Relaxed structures from a DFT study of Cl on Sb's site in free-standing monolayer antimonene (buckled honeycomb)

They can include metastable forms and reference structures, such as a clean host or a free molecule. Learned potentials proposed many of the starting structures, and made any amorphous part.

A slab (ClSb71, net moment 2 μB), relaxed in HSE06:
72
Lattice="24.4802 0 0 -12.2401 21.2005 0 0 0 18" pbc="T T F"
Sb 16.318 0.001 7.542
Sb 18.37 3.526 7.541
Sb -4.069 7.062 7.541
Sb -2.042 10.602 7.542
Sb -0.009 14.134 7.538
Sb 2.035 17.675 7.537
Sb 12.2 0.011 7.575
Sb -2.007 3.515 7.555
Sb 14.271 3.54 7.559
Sb 2.105 3.69 7.56
Sb 0.02 7.051 7.596
Sb 12.23 7.069 7.613
Sb 16.315 7.07 7.554
Sb 2.047 10.581 7.575
Sb 6.123 10.589 7.612
Sb 10.202 10.599 7.631
Sb 14.273 10.608 7.613
Sb 18.35 10.605 7.559
Sb 4.081 14.133 7.556
Sb 8.171 14.137 7.611
Sb -4.11 14.163 7.576
Sb -2.074 17.687 7.603
Sb 6.14 17.671 7.574
Sb 12.137 21.067 7.56
Sb 8.184 21.191 7.596
Sb 10.165 3.55 7.662
Sb 4.105 7.045 7.68
Sb 8.15 7.066 7.681
Sb 12.236 14.143 7.68
Sb 16.288 14.156 7.662
Sb 10.231 17.657 7.679
Sb 6.113 3.498 7.839
Sb -10.172 17.691 7.839
Sb -6.163 17.748 7.751
Sb -4.172 21.198 7.751
Sb 3.776 0.176 8.488
Sb 20.419 4.701 9.142
Sb 2.029 15.318 9.143
Sb 10.198 1.18 9.246
Sb 14.275 1.177 9.154
Sb 18.347 1.183 9.163
Sb 22.48 1.178 9.192
Sb 0.02 4.677 9.192
Sb 12.262 4.708 9.213
Sb 16.332 4.707 9.15
Sb 2.031 8.248 9.222
Sb 14.296 8.236 9.195
Sb 18.37 8.237 9.151
Sb -2.051 8.253 9.164
Sb 10.214 8.251 9.248
Sb -4.082 11.783 9.154
Sb -0.006 11.781 9.151
Sb 4.069 11.79 9.183
Sb 8.151 11.783 9.221
Sb 12.241 11.763 9.248
Sb 16.334 11.761 9.212
Sb -6.123 15.312 9.246
Sb -2.038 15.303 9.168
Sb 6.104 15.315 9.182
Sb 0.008 18.848 9.168
Sb 4.074 18.849 9.151
Sb 8.153 18.851 9.221
Sb 4.027 4.726 9.347
Sb 8.191 4.746 9.338
Sb 6.126 8.279 9.279
Sb 10.174 15.29 9.278
Sb 14.265 15.267 9.337
Sb -4.047 18.826 9.322
Sb 12.201 18.883 9.347
Sb 6.223 1.22 9.558
Sb -8.145 18.734 9.558
Cl 2.593 0.859 10.463

A slab (ClSb71, charge +2), relaxed in HSE06:
72
Lattice="24.4802 0 0 -12.2401 21.2005 0 0 0 18" pbc="T T F"
Sb 14.252 3.522 7.847
Sb 10.107 3.574 7.898
Sb 12.18 7.083 7.907
Sb -0.087 21.119 7.941
Sb 18.355 3.52 8.019
Sb 8.119 7.127 8.033
Sb 16.301 7.078 7.952
Sb 14.269 10.614 7.994
Sb 10.197 10.694 7.98
Sb 20.384 7.066 8.11
Sb -6.112 10.611 8.145
Sb 8.148 14.198 8.138
Sb 12.29 14.238 8.052
Sb -10.091 17.789 8.143
Sb -7.349 21.059 8.109
Sb 4.018 21.156 8.077
Sb -2.018 10.579 8.223
Sb 6.068 10.614 8.162
Sb -8.113 14.111 8.185
Sb 4.073 14.143 8.247
Sb 2.048 17.636 8.203
Sb 6.145 17.678 8.214
Sb 10.234 17.803 8.2
Sb 8.111 21.183 8.191
Sb 12.027 21.19 8.228
Sb -2.031 3.55 8.254
Sb 1.992 3.766 8.321
Sb 3.978 7.004 8.302
Sb 0.037 7.072 8.274
Sb 2.042 10.59 8.286
Sb -4.046 14.081 8.323
Sb 0.003 14.118 8.295
Sb -2.054 17.629 8.311
Sb 6.125 3.519 8.364
Sb -5.981 17.435 8.363
Sb -4.38 20.955 8.358
Cl 1.738 1.322 9.344
Sb 10.183 1.25 9.52
Sb 12.23 4.691 9.482
Sb 16.243 4.703 9.535
Sb 14.148 1.239 9.55
Sb 14.223 8.216 9.55
Sb 10.213 8.319 9.571
Sb 12.253 11.833 9.611
Sb 18.251 1.22 9.701
Sb 20.304 4.722 9.734
Sb 8.274 4.823 9.708
Sb 18.284 8.206 9.677
Sb 16.254 11.711 9.725
Sb 8.196 11.788 9.693
Sb 10.253 15.356 9.711
Sb 14.32 15.386 9.719
Sb -2.099 8.21 9.806
Sb 6.141 8.235 9.759
Sb 6.141 15.324 9.829
Sb -7.989 18.86 9.804
Sb 0.03 18.919 9.772
Sb 4.075 18.875 9.789
Sb 12.351 18.891 9.849
Sb 22.318 1.205 9.889
Sb 2.017 8.259 9.946
Sb -4.083 11.68 9.858
Sb -0.016 11.749 9.893
Sb 4.101 11.786 9.864
Sb -2.02 15.28 9.943
Sb 2.049 15.323 9.883
Sb 8.163 18.873 9.855
Sb 4.082 4.677 10.016
Sb -0.07 4.759 9.971
Sb -6.13 15.107 9.978
Sb -4.065 18.688 10.048
Sb 6.15 1.294 10.153

A slab (ClSb71, charge -1, net moment 1 μB), relaxed in r2SCAN+rVV10:
72
Lattice="24.4254 0 0 -12.2127 21.153 0 0 0 18" pbc="T T F"
Sb 8.153 14.108 7.415
Sb 12.228 14.108 7.448
Sb 16.315 0.019 7.541
Sb 0.125 0.081 7.514
Sb 3.961 0.078 7.546
Sb 12.214 7.03 7.548
Sb 6.084 10.534 7.471
Sb 10.183 10.555 7.456
Sb 14.262 10.56 7.505
Sb -8.133 14.108 7.516
Sb -4.085 14.109 7.545
Sb -0.019 14.11 7.514
Sb 4.067 14.111 7.451
Sb -10.164 17.649 7.479
Sb 2.025 17.648 7.503
Sb 6.136 17.67 7.467
Sb 10.226 17.681 7.469
Sb 12.175 0.013 7.572
Sb 20.468 0.069 7.598
Sb 10.156 3.508 7.617
Sb 14.252 3.526 7.572
Sb 18.344 3.52 7.616
Sb 8.124 6.998 7.587
Sb 16.3 7.037 7.583
Sb -2.028 10.543 7.57
Sb 2.024 10.543 7.564
Sb -6.099 10.561 7.557
Sb -6.148 17.676 7.57
Sb -2.076 17.663 7.561
Sb 8.032 0.055 7.659
Sb 3.998 6.961 7.722
Sb 20.374 7.012 7.652
Sb 6.025 3.541 7.8
Sb -1.951 3.55 7.792
Sb 0.059 6.972 7.751
Sb 2.038 3.099 8.468
Sb 8.139 11.758 9.039
Sb 6.128 15.288 9.041
Sb 10.181 15.284 9.045
Sb 10.175 8.246 9.133
Sb 4.093 11.776 9.093
Sb 12.202 11.763 9.072
Sb 16.273 11.76 9.136
Sb -2.042 15.29 9.148
Sb 2.048 15.281 9.095
Sb 14.234 15.297 9.094
Sb 4.09 18.792 9.111
Sb 8.184 18.805 9.109
Sb -8.213 18.891 9.136
Sb 12.262 18.883 9.084
Sb 10.162 1.166 9.238
Sb 14.255 1.161 9.164
Sb 18.345 1.153 9.201
Sb 12.215 4.697 9.192
Sb 16.283 4.689 9.204
Sb -2.025 8.228 9.249
Sb 6.103 8.236 9.174
Sb 14.241 8.234 9.156
Sb 18.316 8.234 9.209
Sb -4.068 11.756 9.164
Sb 0 11.775 9.154
Sb -6.124 15.287 9.159
Sb -4.111 18.814 9.207
Sb 0.001 18.797 9.158
Sb 5.938 1.126 9.305
Sb 22.559 1.115 9.265
Sb 8.169 4.7 9.281
Sb 20.333 4.681 9.3
Sb 2.044 8.287 9.312
Sb -0.073 4.762 9.564
Sb 4.146 4.771 9.557
Cl 2.035 1.934 10.585

A slab (ClSb71, charge -1, net moment 1 μB), relaxed in r2SCAN+rVV10:
72
Lattice="24.4254 0 0 -12.2127 21.153 0 0 0 18" pbc="T T F"
Sb -0.005 14.086 7.402
Sb 4.09 14.09 7.398
Sb 2.046 17.642 7.402
Sb 6.165 17.651 7.445
Sb 12.174 0.021 7.503
Sb 16.3 0.027 7.473
Sb 20.423 0.03 7.533
Sb 0.123 0.071 7.547
Sb -2.023 3.52 7.536
Sb 14.239 3.543 7.55
Sb 18.328 3.535 7.546
Sb 0.013 6.976 7.54
Sb 20.352 7.04 7.545
Sb -2.046 10.547 7.471
Sb 2.046 10.513 7.455
Sb 6.108 10.527 7.49
Sb 10.19 10.566 7.548
Sb 18.301 10.575 7.539
Sb -4.103 14.125 7.491
Sb 8.184 14.123 7.48
Sb -2.07 17.65 7.51
Sb 2.039 3.381 7.557
Sb 10.134 3.537 7.637
Sb 4.067 6.912 7.615
Sb 8.128 7.029 7.61
Sb 12.205 7.05 7.6
Sb 16.273 7.057 7.574
Sb 14.245 10.581 7.59
Sb 12.223 14.122 7.59
Sb 16.254 14.133 7.615
Sb 10.294 17.701 7.596
Sb -6.15 17.728 7.713
Sb -4.18 21.145 7.727
Sb 6.083 3.444 7.807
Sb -10.117 17.69 7.785
Sb 3.701 0.214 8.477
Sb 0.015 11.745 9.038
Sb 4.062 11.757 9.047
Sb 2.044 15.274 8.995
Sb 6.1 15.284 9.04
Sb 4.087 18.794 9.035
Sb 14.249 1.156 9.11
Sb 18.327 1.166 9.13
Sb 22.492 1.175 9.146
Sb -2.023 8.224 9.131
Sb 2.03 8.2 9.138
Sb -4.054 11.762 9.1
Sb 8.122 11.766 9.1
Sb -2.009 15.257 9.063
Sb 0.032 18.79 9.067
Sb 8.163 18.82 9.125
Sb 10.18 1.158 9.209
Sb 0.05 4.609 9.151
Sb 12.22 4.692 9.208
Sb 16.289 4.692 9.171
Sb 20.373 4.691 9.165
Sb 6.081 8.228 9.187
Sb 10.163 8.239 9.2
Sb 14.248 8.229 9.205
Sb 18.33 8.23 9.167
Sb 12.197 11.761 9.189
Sb 16.296 11.753 9.192
Sb -6.091 15.283 9.191
Sb 10.165 15.299 9.169
Sb 3.943 4.588 9.295
Sb 8.145 4.73 9.301
Sb 14.224 15.26 9.276
Sb -4.012 18.765 9.281
Sb 12.247 18.966 9.278
Sb 6.203 1.202 9.565
Sb -8.117 18.7 9.55
Cl 2.697 0.779 10.602

A slab (ClSb71, charge -2), relaxed in r2SCAN+rVV10:
72
Lattice="24.4254 0 0 -12.2127 21.153 0 0 0 18" pbc="T T F"
Sb 4.111 0.169 7.445
Sb 2.037 17.621 7.44
Sb 12.202 0.032 7.52
Sb 16.298 0.032 7.531
Sb -0.042 0.173 7.459
Sb -4.1 14.102 7.547
Sb -0.009 14.055 7.469
Sb 4.081 14.055 7.472
Sb -2.067 17.635 7.482
Sb 6.138 17.636 7.496
Sb -10.18 17.731 7.537
Sb 8.133 0.066 7.584
Sb 20.362 0.064 7.604
Sb -2.034 10.501 7.572
Sb 2.034 10.459 7.571
Sb 6.105 10.505 7.568
Sb 10.201 10.586 7.643
Sb 18.294 10.585 7.646
Sb 8.172 14.105 7.554
Sb -8.159 14.154 7.614
Sb 12.228 14.155 7.618
Sb -6.175 17.72 7.564
Sb 10.242 17.723 7.578
Sb 10.2 3.546 7.66
Sb 18.297 3.545 7.678
Sb 6.095 3.56 7.734
Sb 14.249 3.564 7.654
Sb 0.063 6.853 7.728
Sb 4.006 6.856 7.721
Sb 8.153 7.022 7.688
Sb 20.342 7.021 7.702
Sb 12.221 7.069 7.715
Sb 16.277 7.068 7.722
Sb 14.248 10.595 7.685
Sb -2.03 3.559 7.751
Sb 2.033 2.492 8.279
Sb 2.035 15.265 9.049
Sb 0.009 11.732 9.128
Sb 4.061 11.73 9.128
Sb -2.016 15.278 9.091
Sb 6.085 15.276 9.1
Sb -4.069 18.828 9.133
Sb 0.005 18.787 9.068
Sb 4.062 18.786 9.077
Sb -8.196 19.02 9.12
Sb 12.269 19.02 9.13
Sb 6.07 1.147 9.218
Sb 14.246 1.142 9.163
Sb 22.426 1.147 9.236
Sb 10.215 1.156 9.212
Sb 18.278 1.156 9.23
Sb -1.978 8.163 9.244
Sb 6.05 8.163 9.235
Sb -4.04 11.761 9.182
Sb 8.111 11.76 9.181
Sb -6.097 15.338 9.18
Sb 10.17 15.337 9.189
Sb 14.249 15.406 9.199
Sb 8.138 18.825 9.152
Sb 8.17 4.682 9.315
Sb 12.218 4.694 9.298
Sb 16.273 4.694 9.307
Sb 20.324 4.685 9.334
Sb 2.036 8.176 9.292
Sb 10.164 8.259 9.292
Sb 14.246 8.263 9.327
Sb 18.33 8.261 9.302
Sb 12.207 11.819 9.258
Sb 16.287 11.821 9.258
Sb 4.084 4.574 9.444
Sb -0.011 4.572 9.453
Cl 2.042 1.683 10.56

A slab (ClSb71, charge -2, net moment 2 μB), relaxed in r2SCAN+rVV10:
72
Lattice="24.4254 0 0 -12.2127 21.153 0 0 0 18" pbc="T T F"
Sb -0.008 14.096 7.316
Sb -2.068 17.646 7.343
Sb 2.031 17.626 7.313
Sb -4.112 14.068 7.404
Sb 4.11 14.066 7.382
Sb 8.149 14.079 7.435
Sb 12.22 14.106 7.424
Sb -6.163 17.649 7.446
Sb 6.158 17.641 7.402
Sb 12.175 0.042 7.469
Sb 16.321 0.023 7.463
Sb 3.925 0.073 7.545
Sb 14.231 3.509 7.543
Sb 12.202 7.006 7.526
Sb 16.309 7.011 7.522
Sb -2.034 10.508 7.461
Sb 2.05 10.513 7.501
Sb 6.097 10.531 7.504
Sb 10.165 10.543 7.469
Sb 14.257 10.55 7.464
Sb 18.322 10.552 7.492
Sb 16.289 14.083 7.458
Sb 14.233 17.631 7.453
Sb 10.25 17.668 7.464
Sb 0.18 0.125 7.638
Sb 8.023 0.069 7.573
Sb 20.496 0.066 7.609
Sb 10.156 3.496 7.607
Sb 18.352 3.523 7.595
Sb 8.104 6.975 7.59
Sb 20.363 6.973 7.614
Sb 4.017 6.928 7.743
Sb 6.006 3.543 7.813
Sb 0.068 6.925 7.757
Sb -1.938 3.523 7.875
Sb 2.007 3.092 8.553
Sb -2.01 15.297 8.944
Sb 2.004 15.291 8.931
Sb 12.211 11.75 9.045
Sb -0.008 11.782 9.006
Sb 6.108 15.282 9.01
Sb 10.208 15.29 9.044
Sb -0.002 18.735 8.966
Sb -4.089 18.78 9.035
Sb 4.066 18.767 8.979
Sb 14.249 1.129 9.097
Sb 10.178 8.222 9.123
Sb 14.246 8.218 9.101
Sb -4.056 11.749 9.058
Sb 8.139 11.748 9.076
Sb 16.282 11.745 9.083
Sb 4.073 11.774 9.07
Sb -6.101 15.272 9.05
Sb 14.226 15.284 9.061
Sb 8.17 18.782 9.079
Sb 12.271 18.844 9.108
Sb -8.186 18.853 9.072
Sb 10.164 1.126 9.174
Sb 18.331 1.132 9.161
Sb 12.214 4.679 9.179
Sb 16.292 4.693 9.167
Sb -2.028 8.233 9.188
Sb 6.108 8.195 9.203
Sb 18.309 8.202 9.154
Sb 5.946 1.087 9.27
Sb 22.543 1.093 9.347
Sb 8.149 4.694 9.288
Sb 20.295 4.691 9.313
Sb 2.036 8.292 9.288
Sb -0.083 4.774 9.638
Sb 4.165 4.771 9.6
Cl 2.053 1.942 10.687

A slab (ClSb71, charge -2), relaxed in HSE06:
72
Lattice="24.4802 0 0 -12.2401 21.2005 0 0 0 18" pbc="T T F"
Sb 2.039 17.657 7.338
Sb -0.014 14.079 7.366
Sb 4.095 14.078 7.367
Sb -2.082 17.674 7.419
Sb 6.161 17.672 7.413
Sb 12.227 0.036 7.466
Sb 16.33 0.035 7.459
Sb -0.036 0.171 7.518
Sb 4.121 0.168 7.521
Sb -2.051 10.514 7.502
Sb 2.041 10.467 7.476
Sb 6.134 10.514 7.511
Sb -4.121 14.128 7.498
Sb 8.203 14.127 7.5
Sb 8.148 0.063 7.586
Sb 20.411 0.061 7.572
Sb 14.278 3.576 7.635
Sb 18.335 3.553 7.649
Sb 10.235 10.601 7.639
Sb 18.326 10.603 7.63
Sb -8.184 14.183 7.628
Sb 12.265 14.182 7.629
Sb -10.2 17.775 7.585
Sb -6.197 17.758 7.572
Sb 10.279 17.759 7.568
Sb -2.034 3.549 7.741
Sb 10.223 3.553 7.664
Sb 0.055 6.851 7.68
Sb 4.029 6.852 7.688
Sb 8.179 7.027 7.684
Sb 20.382 7.028 7.668
Sb 12.25 7.081 7.728
Sb 16.309 7.082 7.72
Sb 14.28 10.615 7.702
Sb 6.115 3.549 7.757
Sb 2.039 2.491 8.369
Sb 2.04 15.29 8.925
Sb 0.016 11.753 9.016
Sb 4.064 11.753 9.019
Sb -2.008 15.302 8.999
Sb 6.089 15.304 8.998
Sb 0.014 18.816 8.974
Sb 4.067 18.817 8.969
Sb 14.282 1.129 9.099
Sb -4.038 11.784 9.121
Sb 8.12 11.787 9.128
Sb -4.06 18.855 9.101
Sb 8.14 18.856 9.092
Sb 6.114 1.144 9.248
Sb 10.255 1.143 9.18
Sb 18.307 1.144 9.166
Sb 22.442 1.145 9.235
Sb -1.979 8.183 9.176
Sb 2.039 8.196 9.208
Sb 6.059 8.186 9.189
Sb -6.095 15.363 9.155
Sb 10.176 15.366 9.155
Sb 14.281 15.43 9.216
Sb -8.197 19.043 9.157
Sb 12.278 19.045 9.155
Sb 8.194 4.692 9.311
Sb 12.252 4.694 9.287
Sb 16.311 4.694 9.278
Sb 20.366 4.692 9.294
Sb 10.183 8.274 9.284
Sb 14.282 8.275 9.327
Sb 18.38 8.273 9.271
Sb 12.231 11.84 9.257
Sb 16.332 11.84 9.253
Sb -0.032 4.598 9.436
Sb 4.109 4.601 9.446
Cl 2.039 1.766 10.662

A slab (ClSb71), relaxed in r2SCAN+rVV10:
72
Lattice="24.4254 0 0 -12.2127 21.153 0 0 0 18" pbc="T T F"
Sb 2.034 10.683 6.965
Sb -0.03 14.175 7.018
Sb 4.095 14.174 7.014
Sb 16.307 0.054 7.145
Sb -4.003 7.034 7.079
Sb 0.083 7.028 7.099
Sb 3.986 7.028 7.101
Sb 8.071 7.032 7.087
Sb 12.19 7.036 7.122
Sb 16.301 7.036 7.118
Sb 10.158 10.549 7.136
Sb -6.09 10.55 7.136
Sb -2.011 10.558 7.068
Sb 6.078 10.556 7.068
Sb -4.083 14.095 7.131
Sb 8.151 14.093 7.123
Sb -2.086 17.693 7.127
Sb 2.032 17.698 7.061
Sb 6.151 17.692 7.113
Sb 12.182 0.054 7.154
Sb 20.438 0.051 7.237
Sb -1.67 3.472 7.196
Sb 5.738 3.47 7.208
Sb 10.036 3.515 7.186
Sb 14.245 3.53 7.173
Sb 18.456 3.516 7.174
Sb 14.247 10.554 7.174
Sb 12.224 14.074 7.233
Sb 16.271 14.075 7.237
Sb -6.148 17.626 7.238
Sb 10.216 17.624 7.224
Sb 8.054 0.052 7.256
Sb 14.248 17.592 7.416
Sb -12.149 21.093 7.494
Sb -8.206 21.093 7.504
Sb 0.016 11.82 8.627
Sb 4.052 11.821 8.626
Sb 2.035 15.314 8.631
Sb 7.896 4.71 8.728
Sb 20.596 4.709 8.716
Sb -1.981 8.208 8.707
Sb 6.047 8.209 8.712
Sb 10.122 8.179 8.73
Sb 18.371 8.178 8.725
Sb 2.033 8.392 8.653
Sb -4.029 11.721 8.727
Sb 8.096 11.723 8.725
Sb -2.033 15.311 8.703
Sb 6.101 15.312 8.694
Sb -0.003 18.823 8.723
Sb 4.073 18.823 8.715
Sb 10.152 1.188 8.823
Sb 14.248 1.181 8.78
Sb 18.343 1.187 8.808
Sb 0.47 4.736 8.754
Sb 3.594 4.737 8.758
Sb 12.143 4.707 8.759
Sb 16.352 4.706 8.753
Sb 14.247 8.178 8.754
Sb 12.186 11.687 8.799
Sb 16.307 11.686 8.8
Sb -6.083 15.242 8.818
Sb 10.15 15.244 8.809
Sb -4.093 18.815 8.823
Sb 8.16 18.815 8.806
Sb 22.414 1.234 8.944
Sb 14.246 15.172 8.926
Sb 6.076 1.235 8.961
Sb -8.101 18.692 9.038
Sb 12.165 18.693 9.028
Sb 2.031 1.185 9.181
Cl -10.186 20.796 11.035

A slab (ClSb71), relaxed in HSE06:
72
Lattice="24.4802 0 0 -12.2401 21.2005 0 0 0 18" pbc="T T F"
Sb 2.04 10.702 6.942
Sb -4.001 7.041 7.047
Sb 8.077 7.042 7.046
Sb -2.012 10.568 7.038
Sb 6.089 10.572 7.047
Sb -0.026 14.196 6.982
Sb 4.112 14.199 6.991
Sb 2.046 17.727 7.025
Sb 12.213 0.044 7.102
Sb 16.356 0.047 7.111
Sb 10.048 3.514 7.131
Sb 14.282 3.529 7.119
Sb 18.514 3.517 7.137
Sb 0.093 7.04 7.093
Sb 3.986 7.041 7.094
Sb 12.215 7.045 7.068
Sb 16.342 7.046 7.068
Sb 10.176 10.566 7.105
Sb 14.276 10.573 7.136
Sb 18.378 10.564 7.098
Sb -4.092 14.114 7.092
Sb 8.171 14.118 7.109
Sb -2.091 17.723 7.08
Sb 6.178 17.727 7.097
Sb 8.061 0.046 7.209
Sb 20.501 0.048 7.225
Sb -1.638 3.478 7.193
Sb 5.714 3.476 7.187
Sb 12.248 14.099 7.222
Sb 16.305 14.098 7.213
Sb -6.17 17.652 7.213
Sb 10.248 17.654 7.231
Sb 14.277 17.62 7.422
Sb -12.17 21.117 7.52
Sb -8.231 21.116 7.513
Sb 2.038 8.417 8.631
Sb 0.015 11.841 8.585
Sb 4.06 11.843 8.592
Sb -2.037 15.338 8.647
Sb 2.039 15.342 8.585
Sb 14.281 1.177 8.717
Sb 7.903 4.707 8.666
Sb 12.167 4.706 8.685
Sb 16.393 4.709 8.687
Sb 20.656 4.712 8.673
Sb -1.986 8.22 8.674
Sb 6.063 8.219 8.677
Sb 10.144 8.181 8.672
Sb 14.278 8.183 8.689
Sb 18.413 8.183 8.67
Sb -4.037 11.737 8.677
Sb 8.113 11.738 8.69
Sb 6.116 15.342 8.665
Sb -0.003 18.858 8.661
Sb 4.085 18.862 8.672
Sb 10.172 1.181 8.753
Sb 18.39 1.188 8.766
Sb 0.49 4.762 8.76
Sb 3.591 4.762 8.759
Sb 12.212 11.696 8.758
Sb 16.345 11.697 8.752
Sb -6.09 15.261 8.774
Sb 10.17 15.263 8.791
Sb -4.1 18.852 8.765
Sb 8.183 18.857 8.786
Sb 6.094 1.234 8.919
Sb 22.47 1.238 8.93
Sb 14.281 15.186 8.903
Sb -8.11 18.709 9.025
Sb 12.194 18.712 9.036
Sb 2.043 1.149 9.195
Cl -10.18 20.839 11.058

A slab (ClSb71, charge +2), relaxed in HSE06:
72
Lattice="24.4802 0 0 -12.2401 21.2005 0 0 0 18" pbc="T T F"
Sb 14.25 3.532 7.776
Sb 10.086 3.583 7.884
Sb 12.166 7.088 7.906
Sb 16.3 7.091 7.901
Sb -0.089 21.117 7.873
Sb 18.366 3.528 7.952
Sb 14.257 10.621 7.996
Sb 10.191 10.691 8.04
Sb 4.025 21.155 7.993
Sb 8.109 7.126 8.097
Sb 20.394 7.069 8.073
Sb -6.115 10.62 8.11
Sb 12.287 14.235 8.095
Sb 2.043 17.626 8.143
Sb -2.011 10.573 8.194
Sb 6.075 10.608 8.226
Sb -8.123 14.12 8.191
Sb 4.079 14.133 8.248
Sb 8.155 14.187 8.175
Sb 6.15 17.668 8.176
Sb -10.089 17.79 8.174
Sb 10.239 17.788 8.21
Sb -7.357 21.071 8.152
Sb 8.128 21.179 8.151
Sb 12.039 21.196 8.246
Sb -2.021 3.551 8.251
Sb 0.051 7.064 8.291
Sb 2.056 10.584 8.305
Sb -4.055 14.081 8.296
Sb 0.003 14.11 8.259
Sb -2.073 17.633 8.284
Sb 6.114 3.517 8.436
Sb 1.995 3.771 8.374
Sb 3.984 7.006 8.365
Sb -5.984 17.44 8.383
Sb -4.399 20.965 8.433
Cl 1.735 1.317 9.39
Sb 12.241 4.673 9.446
Sb 10.212 1.249 9.485
Sb 14.157 1.24 9.468
Sb 16.247 4.703 9.465
Sb 14.234 8.206 9.528
Sb 18.246 1.224 9.627
Sb 18.286 8.208 9.63
Sb 10.226 8.305 9.616
Sb 20.293 4.725 9.695
Sb 8.289 4.807 9.75
Sb 16.262 11.707 9.712
Sb 12.265 11.826 9.65
Sb 14.324 15.387 9.75
Sb 0.034 18.924 9.711
Sb 4.067 18.884 9.718
Sb -2.104 8.212 9.788
Sb 6.14 8.235 9.833
Sb -4.079 11.676 9.824
Sb 8.197 11.794 9.755
Sb 2.038 15.332 9.848
Sb 6.133 15.341 9.829
Sb 10.251 15.36 9.75
Sb -7.988 18.861 9.835
Sb 8.149 18.879 9.828
Sb 22.305 1.204 9.882
Sb -0.024 11.753 9.875
Sb 4.093 11.799 9.898
Sb -2.018 15.276 9.905
Sb 12.343 18.891 9.866
Sb -0.088 4.761 9.998
Sb 2.006 8.267 9.982
Sb -6.124 15.098 9.976
Sb 4.071 4.683 10.084
Sb -4.053 18.665 10.072
Sb 6.132 1.289 10.224

A slab (ClSb71, charge +2), relaxed in HSE06:
72
Lattice="24.4802 0 0 -12.2401 21.2005 0 0 0 18" pbc="T T F"
Sb 14.269 3.538 7.805
Sb 10.111 3.584 7.872
Sb 12.187 7.097 7.888
Sb 16.312 7.096 7.914
Sb -0.074 21.132 7.902
Sb 18.376 3.532 7.997
Sb 8.126 7.139 8.033
Sb 14.272 10.634 7.987
Sb 10.209 10.712 8.001
Sb -4.08 7.072 8.074
Sb -6.108 10.629 8.099
Sb 12.301 14.259 8.098
Sb 4.037 21.17 8.053
Sb -2.003 10.584 8.16
Sb 6.089 10.629 8.171
Sb -8.113 14.136 8.191
Sb 0.018 14.126 8.232
Sb 4.096 14.157 8.23
Sb 8.169 14.214 8.172
Sb 2.063 17.647 8.163
Sb 6.164 17.693 8.22
Sb -10.081 17.812 8.206
Sb -7.347 21.076 8.159
Sb 8.132 21.191 8.215
Sb 24.283 0.003 8.294
Sb -2.015 3.553 8.275
Sb 3.991 7.011 8.309
Sb 0.056 7.071 8.262
Sb 2.067 10.596 8.258
Sb -4.046 14.097 8.274
Sb -2.053 17.647 8.275
Sb 10.249 17.814 8.257
Sb 6.129 3.527 8.39
Sb 2 3.764 8.363
Sb -5.977 17.457 8.383
Sb -4.375 20.973 8.39
Cl 1.741 1.337 9.426
Sb 12.246 4.693 9.447
Sb 10.214 1.266 9.497
Sb 14.159 1.257 9.511
Sb 16.255 4.721 9.497
Sb 14.239 8.223 9.525
Sb 18.3 8.225 9.632
Sb 10.228 8.321 9.569
Sb 12.271 11.838 9.632
Sb 18.254 1.241 9.691
Sb 20.31 4.746 9.722
Sb 8.295 4.832 9.703
Sb 16.274 11.719 9.706
Sb 8.208 11.799 9.718
Sb 0.041 18.929 9.728
Sb -2.088 8.23 9.765
Sb 6.153 8.247 9.765
Sb -4.063 11.689 9.798
Sb -0.01 11.761 9.836
Sb 2.048 15.333 9.84
Sb 6.142 15.341 9.839
Sb 10.265 15.366 9.765
Sb 14.338 15.395 9.762
Sb 4.073 18.891 9.767
Sb 22.317 1.223 9.931
Sb 2.024 8.278 9.936
Sb 4.107 11.804 9.853
Sb -2.004 15.282 9.884
Sb -7.967 18.875 9.857
Sb 8.16 18.888 9.888
Sb 12.359 18.901 9.916
Sb 4.092 4.7 10.042
Sb -0.067 4.784 9.99
Sb -6.105 15.109 9.969
Sb -4.036 18.69 10.054
Sb 6.17 1.313 10.195

A slab (ClSb71, charge +1, net moment 1 μB), relaxed in HSE06:
72
Lattice="24.4802 0 0 -12.2401 21.2005 0 0 0 18" pbc="T T F"
Sb 16.367 0 7.412
Sb 20.456 0.019 7.432
Sb 1.762 3.178 7.425
Sb 10.149 3.505 7.424
Sb 14.242 3.533 7.401
Sb 18.31 3.563 7.418
Sb 22.303 3.603 7.42
Sb 3.976 6.831 7.444
Sb 0.002 7.007 7.389
Sb 8.136 7.033 7.352
Sb 12.217 7.064 7.398
Sb 16.286 7.087 7.422
Sb 20.341 7.094 7.411
Sb 2.067 10.531 7.407
Sb 6.087 10.543 7.395
Sb -2.025 10.564 7.403
Sb 10.205 10.607 7.366
Sb 14.273 10.63 7.431
Sb 18.335 10.638 7.428
Sb -4.048 14.117 7.445
Sb 0.046 14.09 7.419
Sb 4.125 14.113 7.425
Sb 8.2 14.201 7.431
Sb 12.261 14.178 7.423
Sb 2.106 17.648 7.421
Sb 6.202 17.679 7.449
Sb 0.036 21.172 7.415
Sb 0.16 0.406 7.453
Sb -8.169 14.194 7.494
Sb -1.986 17.631 7.458
Sb 10.352 17.872 7.512
Sb -4.079 21.125 7.52
Sb 6.061 3.402 7.552
Sb -6.064 17.693 7.554
Sb -10.121 17.774 7.621
Sb 3.876 0.116 8.54
Sb 10.237 1.159 9.048
Sb 14.302 1.182 9.02
Sb 18.385 1.213 9.03
Sb -0.075 4.646 9.023
Sb 8.118 4.733 9.038
Sb 12.192 4.711 9.018
Sb 16.254 4.728 9.031
Sb 6.061 8.129 8.976
Sb -2.053 8.201 9.008
Sb 2.015 8.168 9.034
Sb 10.15 8.249 8.98
Sb 14.234 8.262 9.031
Sb 18.312 8.285 9.038
Sb -4.067 11.749 9.038
Sb 0.022 11.722 9.02
Sb 4.083 11.743 9.029
Sb 8.159 11.77 8.98
Sb 12.205 11.805 9.02
Sb 2.076 15.289 9.034
Sb 10.263 15.416 9.042
Sb 0.064 18.828 9.043
Sb 4.13 18.856 9.038
Sb 22.461 1.284 9.054
Sb 3.848 4.41 9.075
Sb 20.29 4.777 9.065
Sb 16.297 11.808 9.067
Sb -6.079 15.289 9.099
Sb -1.989 15.266 9.054
Sb 6.143 15.319 9.059
Sb 14.24 15.334 9.12
Sb -3.975 18.791 9.149
Sb 8.208 18.906 9.092
Sb 12.385 19.205 9.134
Sb 6.389 1.208 9.352
Sb -8.043 18.608 9.395
Cl 2.915 0.692 10.648
